Relaxed point defects in ZnAl2GeN4 (I-42m)

Each is one defect in a periodic cell, named by the atoms that it adds and removes. Nearby atoms may have rearranged, and its site needn't be the most stable one. Unless it was free, the lattice is the bulk crystal's, which may come from another functional.

Cr in place of one Zn atom (Al20CrGe10N40Zn9, charge +4), loosely relaxed in HSE06:
80
Lattice="-4.4616 0 8.7248 -8.9233 4.4616 0 -6.6925 -6.6925 -4.3624" pbc="T T T"
N -7.709 -5.671 -3.375
N -9.921 -3.469 -3.208
Al -11.159 -4.464 -2.185
Al -8.904 -2.234 -2.181
Al -11.108 0.003 -2.167
Al -6.619 -4.424 -2.124
Al -13.341 -2.164 -2.119
N -10.099 -5.65 -1.176
N -12.209 -3.283 -1.163
N -7.735 -3.305 -1.161
N -12.147 1.232 -1.16
N -14.569 -1.187 -1.122
N -10.104 -1.211 -1.146
N -5.659 -1.192 -1.136
N -7.752 1.182 -1.149
Ge -6.654 2.183 -0.082
Zn -8.924 -4.466 -0.007
Zn -13.398 -4.449 -0.012
Ge -15.614 -2.228 0.032
Ge -11.151 -2.24 -0.003
Ge -6.698 -2.245 0.003
Zn -13.363 0.013 0.03
Zn -8.924 -0.035 0
Zn -4.5 -0.001 -0.002
Cr -8.917 4.458 0.004
Ge -11.201 2.187 0.082
N -7.897 3.441 0.988
N -10.112 -3.304 1.148
N -5.656 -3.29 1.14
N -12.184 -1.193 1.136
N -7.746 -1.209 1.139
N -3.29 -1.173 1.142
N -10.1 1.183 1.145
N -14.566 -3.271 1.156
N -16.684 -1.189 1.164
N -5.703 1.229 1.154
Al -11.216 -4.426 2.126
Al -17.816 -2.294 2.131
Al -13.384 -2.206 2.176
Al -8.938 -2.235 2.175
Al -4.49 -2.248 2.187
Al -2.266 -0.065 2.229
Al -15.611 -0.014 2.184
Al -11.158 -0.021 2.198
Al -6.722 -0.012 2.174
Al -8.992 2.196 2.237
N -7.925 -3.466 3.207
N -16.795 -3.406 3.225
N -12.325 -3.414 3.22
N -14.428 -1.044 3.23
N -9.955 -1.047 3.224
N -5.52 -1.04 3.202
N -12.341 1.047 3.212
N -7.882 1.066 3.204
N -9.959 3.432 3.232
N -10.13 -5.672 3.381
Ge -13.423 -4.417 4.285
Zn -6.695 -2.23 4.343
Ge -4.468 -0.003 4.324
Ge -8.866 -4.416 4.447
Zn -15.58 -2.232 4.363
Zn -11.149 -2.203 4.367
Ge -13.379 0.004 4.358
Ge -8.922 0.004 4.359
Zn -11.155 2.202 4.358
N -9.958 -3.41 5.518
N -16.782 -1.054 5.518
N -12.347 -1.042 5.504
N -7.856 -1.04 5.51
N -9.963 1.04 5.51
N -5.495 1.039 5.487
N -14.43 1.069 5.51
N -12.348 3.429 5.489
Al -11.151 -0.023 6.53
Al -6.723 0.066 6.484
Al -13.322 2.197 6.483
Al -8.922 2.228 6.523
Al -8.915 -2.194 6.557
N -7.742 1.172 7.585
N -5.482 -1.017 7.741

Cr in place of one Zn atom (Al20CrGe10N40Zn9, charge -2), loosely relaxed in HSE06:
80
Lattice="-4.4616 0 8.7248 -8.9233 4.4616 0 -6.6925 -6.6925 -4.3624" pbc="T T T"
N -7.843 -5.545 -3.252
N -9.963 -3.437 -3.256
Al -11.213 -4.438 -2.253
Al -6.678 -4.508 -2.214
Al -8.931 -2.255 -2.21
Al -11.123 0.023 -2.187
Al -13.362 -2.093 -2.079
N -10.146 -5.631 -1.209
N -7.74 -3.286 -1.172
N -10.097 -1.192 -1.158
N -5.64 -1.222 -1.156
N -12.169 -3.24 -1.145
N -12.167 1.187 -1.126
N -14.574 -1.093 -1.028
Ge -6.871 2.399 -0.211
Zn -8.938 -4.483 -0.038
Ge -15.636 -2.219 0.017
Ge -11.126 -2.235 0.001
Ge -6.706 -2.247 -0.018
Zn -8.913 0.015 -0.022
Zn -4.524 0.054 -0.007
Ge -11.103 2.285 0.005
Zn -13.358 0.05 0.056
Cr -8.559 4.091 0.273
N -14.548 -3.289 1.098
N -10.104 -3.292 1.14
N -16.689 -1.177 1.148
N -7.749 -1.198 1.126
N -3.296 -1.173 1.128
N -5.778 1.303 1.053
N -5.668 -3.256 1.164
N -12.188 -1.209 1.15
N -10.14 1.151 1.154
N -7.871 3.414 1.664
Al -2.21 -0.005 2.143
Al -6.728 0.056 2.117
Al -11.154 -4.502 2.175
Al -17.882 -2.251 2.193
Al -13.389 -2.257 2.163
Al -8.919 -2.255 2.175
Al -4.471 -2.21 2.171
Al -15.639 -0.006 2.177
Al -11.168 -0.027 2.184
Al -9.064 2.217 2.28
N -16.706 -3.422 3.088
N -9.992 -5.527 3.202
N -12.348 -3.447 3.192
N -7.891 -3.432 3.223
N -14.43 -1.052 3.189
N -9.974 -1.077 3.21
N -5.533 -1.009 3.169
N -12.355 1.036 3.205
N -7.925 1.013 3.219
N -10.07 3.424 3.326
Zn -15.628 -2.261 4.326
Zn -11.153 -2.285 4.34
Zn -6.688 -2.235 4.331
Ge -13.396 -0.014 4.347
Ge -4.47 0.014 4.319
Zn -6.695 2.235 4.291
Ge -13.357 -4.514 4.354
Ge -8.957 -4.522 4.355
Ge -8.917 -0.051 4.358
Zn -11.198 2.203 4.417
N -9.953 -3.433 5.506
N -12.346 -1.094 5.453
N -7.866 -1.071 5.506
N -16.758 -1.026 5.507
N -9.957 0.993 5.491
N -5.518 1.045 5.467
N -14.418 1.054 5.479
N -12.374 3.427 5.473
Al -8.898 -2.262 6.549
Al -11.147 -0.068 6.499
Al -6.659 -0.02 6.54
Al -8.881 2.197 6.492
Al -13.371 2.251 6.559
N -12.208 1.072 7.459
N -5.629 -1.175 7.563
N -7.723 1.159 7.558
